Relaxed structures: LaPbO2Br

In LaPbO2Br, a fraction x of the Pb atoms was replaced by Cd. Every composition used one cell of 10 atoms with 2 of these sites, and the atoms and the lattice relaxed.

La2CdPbO4Br2 (Amm2), relaxed in PBEsol:
{"group": "Amm2", "cell": {"a": 5.812, "b": 5.813, "c": 12.6}, "sites": [["Br", "2a", 0, 0, 0.6862], ["Br", "2b", 0.5, 0, 0.1842], ["Cd", "2a", 0, 0, 0.9697], ["La", "2a", 0, 0, 0.3256], ["La", "2b", 0.5, 0, 0.8247], ["O", "8f", 0.2542, 0.2458, 0.4121], ["Pb", "2b", 0.5, 0, 0.5087]]}

LaCdO2Br (I4mm), relaxed in r2SCAN:
{"group": "I4mm", "cell": {"a": 4.168, "c": 12.386}, "sites": [["Br", "2a", 0, 0, 0.3204], ["Cd", "2a", 0, 0, 0.0203], ["La", "2a", 0, 0, 0.669], ["O", "4b", 0, 0.5, 0.0833]]}

LaCdO2Br (I4mm), relaxed in PBEsol:
{"group": "I4mm", "cell": {"a": 4.143, "c": 12.206}, "sites": [["Br", "2a", 0, 0, 0.3182], ["Cd", "2a", 0, 0, 0.0204], ["La", "2a", 0, 0, 0.6703], ["O", "4b", 0, 0.5, 0.0837]]}
